Relaxed structures from a DFT study of an O vacancy holding one H in amorphous In-Ga oxide (In:Ga = 1:5)

They can include metastable forms and reference structures, such as a clean host or a free molecule. Learned potentials proposed many of the starting structures, and made any amorphous part.

A periodic cell (Ga60HIn12O107, charge +1), relaxed in HSE06:
180
Lattice="12.9808 0 0 0 12.9808 0 0 0 12.9808" pbc="T T T"
O 6.142 9.822 0.175
O 10.922 8.333 0.496
O 12.502 5.227 0.598
O 4.439 2.079 0.792
O 8.729 0.834 0.884
O 0.389 1.655 0.85
O 1.99 3.67 0.914
O 9.26 10.829 0.867
Ga 5.61 6.271 0.96
O 2.159 6.839 1.019
O 7.75 3.74 1.151
Ga 12.834 12.882 1.225
H 0.283 8.505 1.435
O 0.723 9.352 1.546
Ga 3.825 3.607 1.573
In 10.892 6.462 1.565
O 4.816 7.872 1.573
Ga 5.048 0.36 1.741
Ga 0.953 5.632 1.736
Ga 10.178 9.492 1.737
Ga 7.682 1.997 1.81
In 10.621 2.546 1.817
Ga 9.608 12.392 1.821
Ga 5.457 9.745 1.879
O 7.192 6.227 1.989
O 11.219 0.423 2.06
O 3.542 9.939 2.132
O 4.633 5.14 2.209
Ga 3.065 8.094 2.175
O 5.777 11.65 2.298
Ga 0.838 2.832 2.374
O 10.132 4.731 2.438
O 0.882 11.97 2.413
O 3.487 0.001 2.669
O 6.295 1.361 2.76
Ga 8.059 4.709 2.819
Ga 2.616 11.37 2.845
O 12.638 6.498 2.86
O 9.775 8.02 2.89
O 10.955 10.72 2.857
O 8.944 2.505 3.118
O 12.061 2.918 3.241
O 1.242 4.501 3.248
O 3.435 3.003 3.328
O 6.811 9.531 3.252
O 8.621 12.091 3.428
In 7.61 7.617 3.524
In 12.903 10.43 3.482
O 1.223 1.517 3.562
Ga 6.926 11.395 3.679
O 2.41 7.586 3.827
O 6.52 3.946 3.859
Ga 5.253 5.306 3.949
Ga 3.023 1.267 3.972
O 8.461 5.81 4.231
Ga 0.643 7.29 4.242
In 11.314 4.669 4.273
O 1.861 10.448 4.279
In 12.479 0.905 4.476
Ga 6.218 2.26 4.531
O 5.824 6.948 4.498
O 12.456 8.66 4.486
Ga 2.518 4.125 4.563
Ga 10.699 8.101 4.574
Ga 9.277 2.047 4.875
In 10.05 11.609 4.901
O 10.502 0.747 4.958
O 4.672 1.396 5.008
O 3.801 5.293 5.143
O 12.212 11.77 5.126
O 10.891 6.441 5.323
O 9.845 9.525 5.301
O 6.268 12.045 5.337
O 2.707 12.896 5.262
O 7.658 1.581 5.501
O 9.805 3.709 5.536
O 1.095 6.16 5.646
Ga 4.506 12.538 5.769
O 2.431 2.907 5.982
O 8.043 7.721 5.989
In 3.012 7.116 6.053
Ga 2.202 10.404 6.066
O 12.286 4.044 6.203
In 8.904 5.76 6.227
O 3.983 10.749 6.227
Ga 6.258 7.233 6.282
O 0.33 1.163 6.353
O 5.905 3.034 6.574
Ga 8.55 9.402 6.639
O 1.605 8.741 6.654
O 8.892 11.391 6.736
Ga 4.119 2.537 6.758
O 4.728 8.033 6.844
Ga 1.989 0.421 6.923
Ga 0.018 5.58 7.016
O 6.777 9.815 6.981
Ga 12.57 11.723 6.956
O 6.849 5.687 7.111
Ga 7.053 11.741 7.078
O 1.392 11.65 7.231
Ga 7.48 2.02 7.346
Ga 0.599 2.736 7.346
Ga 10.651 3.505 7.262
O 4.039 0.684 7.367
O 9.425 2.075 7.59
Ga 4.926 9.793 7.565
O 12.039 10.035 7.601
O 10.056 5.156 7.91
Ga 0.151 8.59 7.868
O 12.219 6.913 8.01
O 11.411 12.632 8.026
O 7.068 0.394 8.104
O 4.092 3.853 8.148
O 1.048 4.414 8.094
Ga 5.911 4.424 8.062
O 2.802 6.571 8.175
O 5.539 11.439 8.274
O 1.778 1.589 8.422
O 11.947 2.647 8.372
O 9.265 9.173 8.367
In 10.355 10.916 8.659
Ga 10.277 0.925 8.76
O 7.144 3.196 8.774
Ga 2.679 4.844 8.799
O 3.554 9.537 8.921
Ga 4.636 12.848 8.944
Ga 10.794 6.193 9.337
Ga 2.792 7.94 9.377
O 1.012 8.53 9.513
O 9.191 12.544 9.49
Ga 8.358 8.47 9.742
O 2.99 12.334 9.672
O 5.776 5.283 9.819
O 6.648 7.942 9.9
Ga 7.414 0.086 10.006
Ga 1.821 0.724 10.06
O 9.023 6.727 10.077
Ga 11.949 2.957 10.197
O 5.509 0.592 10.345
O 10.538 1.845 10.375
O 11.499 4.801 10.405
Ga 3.224 10.647 10.447
Ga 7.083 3.048 10.578
O 2.877 4.857 10.616
O 11.179 10.842 10.592
O 0.124 0.624 10.65
Ga 7.197 6.178 10.665
O 11.429 7.466 10.685
O 4.973 10.473 10.941
O 7.936 1.537 11.125
Ga 4.617 4.627 11.105
O 3.514 7.692 11.1
Ga 0.104 8.224 11.145
O 7.924 4.506 11.289
O 7.481 11.712 11.285
Ga 12.025 12.321 11.302
O 5.407 3.007 11.354
O 0.337 3.368 11.392
O 8.958 9.063 11.389
O 2.725 1.577 11.504
O 0.939 6.502 11.507
In 5.465 8.525 11.575
Ga 12.735 5.133 11.752
In 9.383 11.079 11.774
Ga 4.612 1.413 11.943
Ga 10.036 7.65 11.901
O 2.284 10.601 11.946
Ga 9.573 1.429 11.986
Ga 2.702 6.361 12.136
Ga 5.936 11.384 12.205
O 10.497 12.86 12.242
O 6.408 6.784 12.281
Ga 1.461 2.456 12.523
Ga 0.743 9.992 12.657
O 10.145 3.017 12.844
Ga 8.901 4.436 12.814
O 4.206 5.362 12.752
O 9.679 6.083 12.865
O 12.802 11.647 12.855
O 5.171 12.872 12.916

A periodic cell (Ga60HIn12O107, charge +1), relaxed in r2SCAN:
180
Lattice="12.9808 0 0 0 12.9808 0 0 0 12.9808" pbc="T T T"
Ga 1.381 10.92 0.05
O 12.726 11.82 0.027
O 6.321 9.853 0.129
O 10.992 8.451 0.477
O 12.528 5.279 0.623
O 8.366 0.831 0.701
O 4.465 2.075 0.766
O 0.274 1.774 0.893
O 2.021 3.661 0.886
Ga 5.723 6.154 0.924
O 9.166 10.87 0.86
O 2.222 6.858 1.037
O 7.65 3.843 1.064
Ga 12.509 0.096 1.344
O 4.919 7.824 1.268
Ga 3.844 3.611 1.552
In 10.916 6.556 1.55
Ga 5.012 0.331 1.725
Ga 7.536 2.095 1.714
Ga 10.183 9.585 1.72
Ga 9.319 12.519 1.716
In 10.602 2.748 1.778
Ga 0.974 5.704 1.777
Ga 5.666 9.727 1.841
O 1.351 10.268 1.756
O 10.828 0.628 1.868
O 7.265 6.244 1.991
O 4.643 5.17 2.197
Ga 3.295 7.94 2.203
O 5.815 11.66 2.276
Ga 0.83 2.91 2.371
O 10.12 4.81 2.402
O 3.891 9.723 2.432
O 3.379 12.84 2.583
O 6.234 1.371 2.753
Ga 8.084 4.692 2.825
Ga 2.723 11.087 2.797
O 12.615 6.443 2.945
O 9.812 8.053 2.853
O 10.95 10.775 2.862
O 0.311 12.606 2.9
O 8.844 2.607 3.021
O 12.067 2.986 3.211
O 1.369 4.557 3.219
O 6.939 9.548 3.242
O 3.626 2.945 3.32
O 8.564 12.185 3.419
In 12.916 10.601 3.491
In 7.671 7.611 3.555
Ga 6.914 11.427 3.708
O 1.355 1.914 3.806
O 6.527 3.94 3.847
O 2.47 7.529 3.815
Ga 3.042 1.17 3.9
Ga 5.242 5.263 3.957
O 8.471 5.793 4.248
Ga 0.675 7.339 4.247
In 11.377 4.734 4.263
O 1.858 10.499 4.312
O 12.499 8.728 4.396
In 12.588 0.865 4.461
Ga 6.174 2.252 4.519
Ga 2.55 3.933 4.546
O 5.786 6.949 4.455
Ga 10.75 8.149 4.538
O 10.546 0.793 4.849
Ga 9.285 2.062 4.754
In 10.052 11.655 4.852
O 4.655 1.315 5.018
O 3.797 5.189 5.14
O 10.899 6.495 5.332
O 9.851 9.541 5.267
O 12.155 11.713 5.267
O 2.665 12.873 5.261
O 7.676 1.595 5.444
O 6.247 12.023 5.363
O 9.826 3.702 5.49
O 1.062 6.206 5.669
Ga 4.473 12.507 5.777
In 3.053 7.044 5.981
O 8.031 7.737 5.961
O 2.435 2.905 6.124
Ga 2.201 10.404 6.088
O 12.307 4.018 6.192
In 8.933 5.763 6.233
Ga 6.254 7.218 6.245
O 3.986 10.74 6.287
O 0.297 1.12 6.408
O 5.868 3.003 6.527
O 1.628 8.707 6.581
Ga 8.569 9.426 6.607
O 8.889 11.409 6.708
Ga 4.117 2.45 6.827
O 4.737 8.026 6.833
Ga 1.969 0.403 6.932
Ga 0.01 5.552 7.016
O 6.79 9.825 6.997
Ga 12.563 11.716 7.045
O 6.839 5.674 7.08
Ga 7.054 11.733 7.094
Ga 10.652 3.456 7.222
Ga 7.51 2.001 7.287
O 1.403 11.623 7.289
O 3.99 0.578 7.42
Ga 0.598 2.715 7.369
O 9.44 2.017 7.571
Ga 4.958 9.763 7.584
O 12.08 10.001 7.705
Ga 0.178 8.535 7.768
O 10.065 5.113 7.9
Ga 5.898 4.4 8.017
O 12.179 6.901 7.984
O 7.029 0.391 8.055
O 1.015 4.404 8.144
O 2.973 6.412 8.084
O 11.444 12.611 8.18
O 4.125 3.707 8.265
O 9.265 9.168 8.345
O 11.939 2.657 8.396
O 5.549 11.359 8.426
O 1.759 1.542 8.477
O 7.173 3.201 8.695
In 10.378 10.874 8.737
Ga 10.24 0.9 8.812
Ga 2.685 4.731 8.791
O 3.577 9.446 8.924
Ga 4.457 12.674 9.014
Ga 10.799 6.245 9.281
Ga 2.975 7.756 9.283
O 1.16 8.31 9.326
O 9.135 12.493 9.516
Ga 8.326 8.505 9.727
O 5.775 5.282 9.768
O 2.811 12.154 9.808
Ga 7.296 0.041 9.932
O 6.618 7.967 9.935
O 9.077 6.783 10.001
Ga 1.738 0.684 10.107
Ga 11.875 3.037 10.207
O 5.367 0.521 10.334
O 10.475 1.894 10.389
O 11.499 4.91 10.412
Ga 2.909 10.385 10.427
Ga 7.085 3.054 10.501
O 2.848 4.852 10.621
Ga 7.228 6.169 10.582
O 11.558 7.646 10.685
O 11.157 10.803 10.701
O 0.07 0.625 10.771
Ga 0.319 8.259 10.945
O 7.856 1.492 11.014
Ga 4.616 4.601 11.056
O 3.569 7.584 11.06
O 7.272 11.572 11.106
O 7.99 4.505 11.164
O 5.413 2.984 11.296
O 0.289 3.425 11.398
O 8.943 9.081 11.373
O 4.456 10.299 11.386
Ga 11.932 12.326 11.38
O 2.673 1.577 11.507
O 1.367 9.788 11.487
O 0.957 6.611 11.609
In 5.466 8.428 11.732
In 9.223 11.119 11.745
Ga 12.735 5.21 11.771
Ga 4.576 1.41 11.92
Ga 10.137 7.773 11.888
Ga 9.446 1.465 11.98
Ga 2.745 6.322 12.169
Ga 5.782 11.35 12.151
O 10.348 12.874 12.213
O 6.516 6.67 12.251
Ga 1.397 2.467 12.523
O 4.25 5.288 12.737
H 2.58 11.86 12.73
O 10.039 3.07 12.795
Ga 8.861 4.546 12.76
O 9.745 6.16 12.796
O 5.106 12.85 12.899

A periodic cell (Ga60HIn12O107, charge +1), relaxed in HSE06:
180
Lattice="12.9808 0 0 0 12.9808 0 0 0 12.9808" pbc="T T T"
Ga 1.372 10.911 0.043
O 12.737 11.841 0.02
O 6.287 9.842 0.128
O 10.992 8.436 0.499
O 12.54 5.296 0.618
O 8.365 0.831 0.71
O 4.468 2.063 0.765
O 0.288 1.767 0.898
O 2.03 3.645 0.887
Ga 5.717 6.165 0.926
O 9.184 10.867 0.861
O 2.226 6.864 1.044
O 7.671 3.834 1.08
Ga 12.51 0.102 1.348
O 4.924 7.816 1.334
Ga 3.841 3.585 1.562
In 10.919 6.548 1.56
Ga 5.01 0.32 1.729
Ga 7.542 2.091 1.726
Ga 10.183 9.577 1.73
Ga 9.316 12.517 1.717
O 10.823 0.629 1.846
In 10.59 2.742 1.792
Ga 0.975 5.713 1.779
Ga 5.647 9.713 1.846
O 1.329 10.292 1.757
O 7.26 6.234 1.993
O 4.66 5.136 2.178
Ga 3.286 7.946 2.217
O 5.808 11.649 2.279
Ga 0.829 2.91 2.373
O 10.117 4.812 2.411
O 3.864 9.733 2.408
O 3.38 12.842 2.595
O 6.233 1.369 2.751
Ga 8.078 4.692 2.831
Ga 2.707 11.096 2.79
O 12.618 6.444 2.941
O 9.801 8.05 2.857
O 10.948 10.759 2.874
O 0.28 12.604 2.911
O 8.848 2.598 3.032
O 12.064 3.008 3.196
O 1.379 4.556 3.208
O 6.924 9.534 3.241
O 3.613 2.935 3.323
O 8.562 12.157 3.414
In 7.661 7.602 3.543
In 12.905 10.604 3.499
Ga 6.906 11.413 3.705
O 1.341 1.901 3.797
O 6.524 3.93 3.85
O 2.457 7.546 3.823
Ga 3.033 1.172 3.909
Ga 5.245 5.259 3.941
Ga 0.664 7.341 4.247
In 11.357 4.727 4.267
O 8.458 5.794 4.254
O 1.844 10.523 4.309
O 12.489 8.727 4.383
In 12.587 0.856 4.472
Ga 6.184 2.241 4.522
Ga 2.556 3.94 4.54
O 5.8 6.934 4.451
Ga 10.741 8.152 4.535
O 10.548 0.785 4.824
Ga 9.291 2.057 4.764
In 10.046 11.647 4.851
O 4.658 1.319 5.021
O 3.789 5.21 5.112
O 10.889 6.493 5.314
O 9.851 9.537 5.28
O 12.14 11.709 5.277
O 2.67 12.886 5.271
O 6.235 12.018 5.356
O 7.683 1.595 5.45
O 9.829 3.697 5.492
O 1.058 6.226 5.674
Ga 4.47 12.514 5.784
In 3.045 7.052 5.975
O 8.029 7.736 5.977
O 2.453 2.906 6.107
Ga 2.192 10.414 6.081
O 12.296 4.033 6.194
In 8.93 5.774 6.229
Ga 6.253 7.212 6.238
O 3.973 10.747 6.278
O 0.3 1.142 6.402
O 5.882 2.989 6.537
O 1.619 8.721 6.581
Ga 8.562 9.431 6.611
O 8.872 11.409 6.683
Ga 4.127 2.451 6.816
O 4.734 8.03 6.804
Ga 1.961 0.412 6.931
Ga 0.014 5.554 7.012
O 6.782 9.828 6.991
O 6.838 5.671 7.073
Ga 7.048 11.733 7.083
Ga 12.551 11.701 7.05
Ga 10.649 3.468 7.225
Ga 7.511 1.994 7.296
O 1.389 11.634 7.274
O 3.99 0.588 7.423
Ga 0.595 2.72 7.376
O 9.444 2.025 7.578
Ga 4.951 9.768 7.561
O 12.079 9.999 7.728
Ga 0.179 8.535 7.772
O 10.062 5.127 7.889
Ga 5.913 4.395 8.017
O 12.183 6.897 7.987
O 7.037 0.384 8.062
O 1.037 4.409 8.117
O 2.98 6.426 8.074
O 4.136 3.725 8.238
O 11.427 12.607 8.167
O 11.942 2.685 8.399
O 9.248 9.201 8.356
O 5.539 11.366 8.399
O 1.753 1.541 8.474
O 7.175 3.195 8.705
Ga 10.232 0.899 8.814
Ga 2.701 4.744 8.771
In 10.381 10.879 8.753
O 3.58 9.448 8.918
Ga 4.464 12.679 9.01
Ga 10.807 6.237 9.283
Ga 2.978 7.763 9.277
O 1.163 8.3 9.324
O 9.134 12.495 9.509
Ga 8.354 8.492 9.738
O 5.793 5.271 9.778
O 2.817 12.157 9.799
Ga 7.304 0.043 9.941
O 6.648 7.959 9.945
O 9.094 6.775 10.006
Ga 1.74 0.681 10.103
Ga 11.877 3.039 10.212
O 5.372 0.509 10.339
O 10.487 1.89 10.391
O 11.519 4.912 10.413
Ga 2.919 10.391 10.422
Ga 7.078 3.061 10.51
O 2.86 4.865 10.595
Ga 7.229 6.169 10.601
O 0.07 0.605 10.747
O 11.575 7.642 10.704
O 11.145 10.817 10.705
Ga 0.335 8.248 10.945
O 7.864 1.503 11.01
Ga 4.613 4.601 11.051
O 3.576 7.601 11.053
O 7.286 11.582 11.126
O 7.977 4.507 11.192
O 5.4 2.979 11.289
O 0.287 3.419 11.408
O 8.967 9.073 11.379
O 4.477 10.305 11.355
Ga 11.925 12.334 11.384
O 2.668 1.566 11.51
O 1.374 9.782 11.479
O 0.974 6.607 11.613
In 5.478 8.44 11.698
Ga 12.752 5.208 11.773
In 9.226 11.11 11.757
Ga 4.573 1.402 11.923
Ga 10.156 7.766 11.904
Ga 9.446 1.465 11.982
Ga 2.76 6.342 12.169
Ga 5.784 11.351 12.153
O 10.335 12.871 12.203
O 6.505 6.694 12.258
Ga 1.401 2.462 12.53
O 4.252 5.314 12.717
H 2.595 11.827 12.719
O 10.038 3.06 12.811
Ga 8.871 4.541 12.774
O 9.753 6.154 12.808
O 5.101 12.843 12.902
